Relaxed crystal structures

Ti11IrB24 (R-3m), relaxed in r2SCAN:
{"group": "R-3m", "cell": {"a": 10.478, "c": 9.705}, "sites": [["Ti", "6c", 0, 0, 0.1607], ["Ti", "9d", 0.5, 0, 0.5], ["Ti", "18h", 0.1656, 0.8344, 0.1675], ["Ir", "3b", 0, 0, 0.5], ["B", "18f", 0.1675, 0, 0], ["B", "18f", 0.3341, 0, 0], ["B", "36i", 0, 0.1669, 0.3293]]}

Ti11B24As (R-3m), relaxed in r2SCAN:
{"group": "R-3m", "cell": {"a": 10.509, "c": 9.787}, "sites": [["Ti", "6c", 0, 0, 0.1634], ["Ti", "9d", 0.5, 0, 0.5], ["Ti", "18h", 0.1665, 0.8335, 0.1658], ["B", "18f", 0.167, 0, 0], ["B", "18f", 0.3334, 0, 0], ["B", "36i", 0, 0.1678, 0.3292], ["As", "3b", 0, 0, 0.5]]}

Ti11HgB24 (R-3m), relaxed in r2SCAN:
{"group": "R-3m", "cell": {"a": 10.508, "c": 9.9}, "sites": [["Ti", "6c", 0, 0, 0.1591], ["Ti", "9d", 0.5, 0, 0.5], ["Ti", "18h", 0.1655, 0.8345, 0.501], ["Hg", "3b", 0, 0, 0.5], ["B", "18f", 0.1678, 0, 0], ["B", "18f", 0.3342, 0, 0], ["B", "36i", 0.0005, 0.169, 0.3221]]}

Ti11OsB24 (R-3m), relaxed in r2SCAN:
{"group": "R-3m", "cell": {"a": 10.476, "c": 9.659}, "sites": [["Ti", "6c", 0, 0, 0.1633], ["Ti", "9d", 0.5, 0, 0.5], ["Ti", "18h", 0.166, 0.834, 0.1673], ["Os", "3b", 0, 0, 0.5], ["B", "18f", 0.1671, 0, 0], ["B", "18f", 0.3339, 0, 0], ["B", "36i", 0, 0.1668, 0.6693]]}

Ti11ReB24 (R-3m), relaxed in r2SCAN:
{"group": "R-3m", "cell": {"a": 10.485, "c": 9.62}, "sites": [["Ti", "6c", 0, 0, 0.1667], ["Ti", "9d", 0.5, 0, 0.5], ["Ti", "18h", 0.1664, 0.8336, 0.167], ["Re", "3b", 0, 0, 0.5], ["B", "18f", 0.1666, 0, 0], ["B", "18f", 0.3333, 0, 0], ["B", "36i", 0.0001, 0.1672, 0.6684]]}

Ti11RhB24 (R-3m), relaxed in r2SCAN:
{"group": "R-3m", "cell": {"a": 10.481, "c": 9.701}, "sites": [["Ti", "6c", 0, 0, 0.1618], ["Ti", "9d", 0.5, 0, 0.5], ["Ti", "18h", 0.1656, 0.8344, 0.1674], ["Rh", "3b", 0, 0, 0.5], ["B", "18f", 0.1675, 0, 0], ["B", "18f", 0.334, 0, 0], ["B", "36i", 0.0001, 0.167, 0.3298]]}

CaTi11B24 (R-3m), relaxed in r2SCAN:
{"group": "R-3m", "cell": {"a": 10.536, "c": 9.838}, "sites": [["Ca", "3a", 0, 0, 0], ["Ti", "6c", 0, 0, 0.3362], ["Ti", "9e", 0.5, 0, 0], ["Ti", "18h", 0.1665, 0.8335, 0.6655], ["B", "18g", 0.1669, 0, 0.5], ["B", "18g", 0.3333, 0, 0.5], ["B", "36i", 0, 0.1686, 0.1721]]}

MgTi11B24 (R-3m), relaxed in r2SCAN:
{"group": "R-3m", "cell": {"a": 10.484, "c": 9.732}, "sites": [["Mg", "3a", 0, 0, 0], ["Ti", "6c", 0, 0, 0.3362], ["Ti", "9e", 0.5, 0, 0], ["Ti", "18h", 0.1666, 0.8334, 0.0004], ["B", "18g", 0.1671, 0, 0.5], ["B", "18g", 0.3339, 0, 0.5], ["B", "36i", 0, 0.1669, 0.1682]]}
